Relaxed structures: Fm-3m TiN(100) on Fm-3m HoN(100)

5 cells of TiN(100) on 4 of HoN(100), with [031] along [011]; the film is strained by +2.4% and +2.4% in the plane and −0.7% along its normal. The learned potential PET-MAD placed the film on the substrate, for up to three pairs of terminations. DFT then relaxed up to 6 Å on each side of the interface, with the rest of the substrate held and the rest of the film rigid, and the same atoms of each slab alone.

The interface (40 Ho, 70 N and 30 Ti atoms), relaxed in r2SCAN+rVV10:
140
Lattice="6.8509 0 0 0 6.8509 0 0 0 48" pbc="T T F"
Ho 1.713 1.711 6.51
Ho 5.138 1.711 6.51
Ho 1.713 5.136 6.51
Ho 5.138 5.136 6.51
N 3.421 3.423 6.552
N 6.847 3.423 6.552
N 3.421 6.848 6.552
N 6.847 6.848 6.552
Ho 0.002 0 8.905
Ho 3.428 0 8.905
N 1.709 1.713 8.887
N 5.134 1.713 8.887
Ho 0.002 3.425 8.905
Ho 3.428 3.425 8.905
N 1.709 5.138 8.887
N 5.134 5.138 8.887
N 0 0 11.374
N 3.425 0 11.374
Ho 1.713 1.713 11.374
Ho 5.138 1.713 11.374
N 0 3.425 11.374
N 3.425 3.425 11.374
Ho 1.713 5.138 11.374
Ho 5.138 5.138 11.374
Ho 0 0 13.796
Ho 3.425 0 13.796
N 1.713 1.713 13.796
N 5.138 1.713 13.796
Ho 0 3.425 13.796
Ho 3.425 3.425 13.796
N 1.713 5.138 13.796
N 5.138 5.138 13.796
N 0 0 16.218
N 3.425 0 16.218
Ho 1.713 1.713 16.218
Ho 5.138 1.713 16.218
N 0 3.425 16.218
N 3.425 3.425 16.218
Ho 1.713 5.138 16.218
Ho 5.138 5.138 16.218
Ho 0 0 18.64
Ho 3.425 0 18.64
N 1.713 1.713 18.64
N 5.138 1.713 18.64
Ho 0 3.425 18.64
Ho 3.425 3.425 18.64
N 1.713 5.138 18.64
N 5.138 5.138 18.64
N 0 0 21.063
N 3.425 0 21.063
Ho 1.713 1.713 21.063
Ho 5.138 1.713 21.063
N 0 3.425 21.063
N 3.425 3.425 21.063
Ho 1.713 5.138 21.063
Ho 5.138 5.138 21.063
Ho 0 0 23.485
Ho 3.425 0 23.485
N 1.713 1.713 23.485
N 5.138 1.713 23.485
Ho 0 3.425 23.485
Ho 3.425 3.425 23.485
N 1.713 5.138 23.485
N 5.138 5.138 23.485
N 0 0.001 25.913
Ho 1.704 1.737 25.901
Ho 5.162 1.722 25.901
N 3.425 3.425 25.913
N 6.85 3.426 25.876
Ho 1.688 5.13 25.902
Ho 5.146 5.115 25.902
N 3.426 -0.001 25.961
N 5.236 1.659 28.245
N 1.764 1.814 28.242
N 5.078 5.038 28.244
N 1.609 5.196 28.241
Ho 3.428 6.847 28.199
Ho 0.003 0.006 28.28
Ho 3.425 3.421 28.28
Ho 6.849 3.43 28.317
N 6.84 3.433 30.746
N 1.362 0.548 30.797
Ti 5.848 1.439 30.842
N 3.955 2.058 30.795
Ti 1.981 2.442 30.846
Ti 4.846 4.424 30.845
N 2.872 4.81 30.798
Ti 0.979 5.425 30.848
N 5.461 6.317 30.796
Ti 3.412 0.009 31.094
Ti 1.299 0.7 32.933
N 6.128 1.4 32.894
Ti 4.106 2.121 32.933
N 2.021 2.723 32.895
Ti 6.838 3.433 32.881
N 4.806 4.144 32.895
Ti 2.722 4.745 32.934
N 0.698 5.466 32.895
Ti 5.526 6.167 32.933
N 3.413 0.008 32.989
Ti 3.414 0.008 35.035
N 1.353 0.692 35.028
Ti 6.14 1.38 34.987
N 4.097 2.068 35.028
Ti 2.041 2.734 34.987
N 6.838 3.433 35.002
Ti 4.785 4.132 34.986
N 2.729 4.799 35.028
Ti 0.686 5.487 34.986
N 5.473 6.175 35.028
N 3.415 0.008 37.093
Ti 1.356 0.693 37.117
N 6.155 1.378 37.093
Ti 4.097 2.063 37.117
N 2.045 2.748 37.093
Ti 6.837 3.433 37.117
N 4.785 4.118 37.093
Ti 2.726 4.803 37.117
N 0.674 5.489 37.093
Ti 5.467 6.174 37.117
Ti 3.413 0.006 39.184
N 1.359 0.692 39.204
Ti 6.153 1.376 39.184
N 4.099 2.062 39.204
Ti 2.043 2.746 39.184
N 6.84 3.432 39.204
Ti 4.783 4.117 39.184
N 2.729 4.802 39.204
Ti 0.673 5.487 39.184
N 5.469 6.173 39.204
Ti 1.359 0.691 41.162
Ti 4.1 2.061 41.162
Ti 6.84 3.431 41.162
Ti 2.73 4.801 41.162
Ti 5.47 6.171 41.162
N 3.416 0.008 41.321
N 6.157 1.378 41.321
N 2.046 2.748 41.321
N 4.787 4.119 41.321
N 0.676 5.489 41.321

The strained slab of Fm-3m TiN(100) alone (30 N and 30 Ti atoms), relaxed in r2SCAN+rVV10:
60
Lattice="6.8509 0 0 0 6.8509 0 0 0 24" pbc="T T F"
N 1.354 0.699 6.744
N 4.094 2.069 6.744
N 6.835 3.439 6.744
N 2.724 4.809 6.744
N 5.465 6.179 6.744
Ti 3.409 0.013 6.896
Ti 6.149 1.383 6.896
Ti 2.039 2.753 6.896
Ti 4.779 4.123 6.896
Ti 0.669 5.493 6.896
N 6.149 1.383 8.85
N 2.039 2.754 8.85
N 4.78 4.124 8.85
N 3.409 0.013 8.85
Ti 1.353 0.699 8.891
Ti 4.094 2.069 8.891
Ti 6.835 3.439 8.891
Ti 2.725 4.809 8.891
N 0.669 5.494 8.85
Ti 5.465 6.179 8.891
Ti 3.409 0.014 10.94
Ti 6.149 1.384 10.939
Ti 2.038 2.754 10.94
Ti 4.78 4.124 10.939
Ti 0.669 5.494 10.939
N 1.354 0.698 10.978
N 4.094 2.069 10.978
N 6.835 3.439 10.978
N 2.724 4.809 10.978
N 5.465 6.18 10.978
N 3.411 0.014 13.035
N 6.152 1.384 13.035
N 2.041 2.755 13.035
N 4.781 4.125 13.035
N 0.671 5.495 13.035
Ti 1.353 0.699 13.06
Ti 4.093 2.069 13.06
Ti 6.833 3.439 13.06
Ti 2.723 4.81 13.06
Ti 5.463 6.18 13.06
Ti 3.409 0.012 15.127
N 1.355 0.698 15.147
Ti 6.15 1.383 15.127
N 4.096 2.068 15.147
Ti 2.039 2.753 15.127
N 6.836 3.438 15.147
Ti 4.78 4.123 15.127
N 2.725 4.809 15.147
Ti 0.669 5.493 15.127
N 5.466 6.179 15.147
Ti 1.356 0.697 17.105
Ti 4.096 2.067 17.105
Ti 6.837 3.437 17.105
Ti 2.726 4.807 17.105
Ti 5.467 6.178 17.105
N 3.413 0.014 17.264
N 6.153 1.385 17.264
N 2.043 2.755 17.264
N 4.783 4.125 17.264
N 0.672 5.495 17.264
